Relaxed structures from a DFT study of the aqueous cleavage of the Si-O bond of Si(CH3)(OH)2-OSiH3 (a cluster model of a low-k organosilicate) by F⁻; 3 further explicit waters

They can include metastable forms and fragments. Learned potentials proposed many of the starting structures.

The reactants' complex (1 C, 1 F, 14 H, 6 O and 2 Si atoms, charge -1, singlet), relaxed in B3LYP-D4 in a continuum of water:
24
pbc="F F F"
C 2.122 -1.467 1.634
Si 0.888 -0.492 0.673
O 1.653 0.373 -0.482
O 0.036 0.45 1.712
O -0.194 -1.507 -0.086
Si -0.63 -3.096 -0.162
F 0.339 1.762 -2.16
O -1.932 1.955 0.625
O -0.302 3.786 -0.681
O -1.82 0.358 -1.679
H 1.623 -2.081 2.402
H 2.691 -2.139 0.972
H 2.838 -0.801 2.142
H 1.137 0.924 -1.152
H -0.701 1.016 1.353
H -1.029 -3.587 1.18
H 0.5 -3.917 -0.661
H -1.776 -3.201 -1.094
H -2.074 1.388 -0.168
H -1.401 2.706 0.265
H -0.002 3.041 -1.278
H 0.483 4.035 -0.171
H -1.034 0.901 -1.957
H -1.417 -0.406 -1.23

The products' complex (1 C, 1 F, 14 H, 6 O and 2 Si atoms, charge -1, singlet), relaxed in B3LYP-D4 in a continuum of water:
24
pbc="F F F"
C 0.36 0.453 -3.77
Si -0.181 0.297 -2.02
O 1.059 -0.073 -1.044
O -1.448 -0.728 -1.925
O 0.845 0.11 1.496
Si 2.06 0.692 2.388
F -0.743 1.76 -1.524
O -1.535 1.268 1.397
O -2.388 -1.233 0.527
O -0.125 -2.335 1.671
H 0.763 -0.506 -4.134
H 1.148 1.216 -3.869
H -0.485 0.737 -4.416
H 0.978 0.002 -0.023
H -1.82 -0.961 -1.026
H 1.658 1.893 3.183
H 3.228 1.109 1.553
H 2.577 -0.311 3.369
H -1.503 1.794 0.583
H -0.612 0.879 1.475
H -1.659 -1.748 0.951
H -2.244 -0.322 0.88
H 0.291 -1.42 1.673
H -0.223 -2.574 2.604

An intermediate (1 C, 1 F, 14 H, 6 O and 2 Si atoms, charge -1, singlet), relaxed in B3LYP-D4 in a continuum of water:
24
pbc="F F F"
C -0.711 2.586 0.869
Si -0.409 0.78 0.463
O -1.704 -0.324 0.462
O 1.185 0.219 0.232
O -0.584 0.996 -1.281
Si 0.39 1.46 -2.493
F -0.218 0.355 2.197
O 1.431 -2.179 -1.084
O -0.762 -2.979 0.47
O 0.409 -2.208 2.929
H -1.704 2.884 0.493
H 0.025 3.215 0.341
H -0.66 2.819 1.942
H -2.124 -0.343 -0.411
H 1.635 0.012 1.064
H 1.316 2.557 -2.093
H -0.44 1.957 -3.624
H 1.224 0.34 -3.012
H 1.377 -1.276 -0.684
H 1.252 -2.043 -2.027
H -1.19 -2.093 0.499
H -0.002 -2.834 -0.138
H 0.213 -1.262 2.761
H 0.049 -2.641 2.123
